Relaxed structures: In0.25Ga0.75As0.25Sb0.75/In0.5625Al0.4375As0.5625Sb0.4375 on InAs(001)

Each layer is strained to the substrate's lattice, and an alloy is one quasirandom cell.

Bulk In0.5625Al0.4375As0.5625Sb0.4375, strained in its (001) plane (7 Al, 9 As, 9 In and 7 Sb atoms), relaxed in r2SCAN+rVV10:
32
Lattice="8.6069 0 0 0 8.6069 0 0 0 12.2029" pbc="T T T"
Al 0.128 0.049 0.651
In 0.108 4.266 0.68
Al 4.172 0.164 0.759
Al 4.159 4.128 0.771
Sb 6.487 0.142 2.118
As 2.116 0.131 2.157
Sb 6.377 4.18 2.232
As 2.216 4.169 2.254
In 2.184 6.466 3.572
Al 2.075 2.14 3.671
In 6.4 6.503 3.759
Al 6.567 2.121 3.869
As 0.071 2.174 5.148
Sb 4.264 2.077 5.244
Sb 0.055 6.424 5.335
Sb 4.218 6.532 5.463
In 0.131 0.148 6.828
In 0.042 4.144 6.93
Al 4.148 0.076 6.958
In 4.281 4.233 7.034
Sb 6.393 0.034 8.346
As 2.211 0.157 8.462
As 6.5 4.25 8.485
As 2.124 4.164 8.559
In 2.107 6.487 9.862
Al 2.159 2.136 9.97
In 6.539 6.405 10
In 6.431 2.181 10.095
As 0.138 2.056 11.399
As 4.146 2.155 11.482
As 0.072 6.555 11.522
Sb 4.264 6.439 11.63

A superlattice of the two layers (12 Al, 20 As, 17 Ga, 19 In and 28 Sb atoms), relaxed in r2SCAN:
96
Lattice="8.6069 0 0 0 8.6069 0 0 0 36.6651" pbc="T T T"
Ga 0.1 4.216 0.841
Ga 4.2 4.276 0.843
In 4.408 0.055 0.883
In 8.517 0.105 0.852
As 2.176 4.343 2.289
Sb 6.43 4.251 2.314
As 6.447 0.041 2.515
Sb 2.165 8.536 2.456
Ga 2.237 6.316 3.842
Ga 6.376 6.496 3.794
Ga 6.366 2.101 3.91
In 2.254 2.266 3.925
As 4.334 6.422 5.256
Sb 8.585 6.424 5.286
As 4.411 2.15 5.427
Sb 8.52 2.154 5.432
Ga 4.364 4.33 6.702
Ga 4.342 8.552 6.71
Ga 8.56 4.335 6.867
Ga 8.593 8.552 6.864
Sb 2.187 4.375 8.243
Sb 2.193 8.511 8.283
Sb 6.426 4.319 8.355
Sb 6.435 8.588 8.401
In 2.152 2.152 9.921
Ga 6.44 2.2 9.92
Ga 2.164 6.43 9.892
Ga 6.443 6.411 9.91
Sb 4.311 6.369 11.42
Sb 8.594 6.388 11.439
Sb 4.388 2.257 11.549
Sb 8.508 2.235 11.577
Ga 4.25 4.365 13.114
In 4.431 8.571 13.083
Ga 0.049 4.366 13.155
In 8.435 8.563 13.196
As 2.186 4.426 14.514
Sb 6.411 4.345 14.675
Sb 2.183 8.506 14.653
As 6.366 8.576 14.845
In 2.239 2.284 16.059
Ga 2.268 6.347 16.123
Ga 6.318 2.093 16.156
Ga 6.319 6.515 16.249
Sb 8.53 2.101 17.583
Sb 0.04 6.503 17.577
As 4.337 2.169 17.658
As 4.243 6.429 17.686
Al 4.197 0.035 19.004
Al 4.242 4.26 19.038
Al 0.134 0.01 19.154
In 0.019 4.3 19.244
As 2.2 0.112 20.516
Sb 6.439 0.074 20.515
As 2.289 4.173 20.565
Sb 6.29 4.242 20.727
In 2.228 6.442 21.944
Al 2.139 2.149 22.017
Al 6.526 2.098 22.237
In 6.366 6.532 22.272
As 0.081 2.175 23.471
Sb 4.264 2.067 23.668
Sb 0.093 6.423 23.721
Sb 4.173 6.528 23.932
In 0.145 0.163 25.196
In 0.051 4.131 25.311
Al 4.136 0.083 25.392
In 4.282 4.215 25.47
Sb 6.405 0.039 26.741
As 2.196 0.165 26.872
As 6.515 4.251 26.898
As 2.114 4.159 26.982
In 2.108 6.499 28.28
Al 2.156 2.126 28.386
In 6.537 6.415 28.415
In 6.433 2.177 28.509
As 0.145 2.041 29.808
As 4.138 2.149 29.905
As 0.072 6.579 29.939
Sb 4.261 6.455 30.067
In 0.149 4.267 31.249
Al 0.119 0.064 31.298
Al 4.175 0.181 31.426
Al 4.127 4.124 31.395
Sb 6.408 4.131 32.743
As 2.1 0.153 32.817
Sb 6.498 0.169 32.808
As 2.191 4.182 32.905
In 2.155 6.494 34.241
Al 2.038 2.155 34.347
In 6.444 6.412 34.277
Al 6.606 2.208 34.524
Sb 4.276 2.234 35.845
As 0.061 2.251 35.923
Sb 4.298 6.397 35.988
Sb 8.606 6.375 35.99
